Relaxed crystal structures

Cr3N (P6322), relaxed in PBEsol:
{"group": "P6_322", "cell": {"a": 4.613, "c": 4.289}, "sites": [["Cr", "6g", 0.3244, 0, 0], ["N", "2c", "1/3", "2/3", 0.25]]}
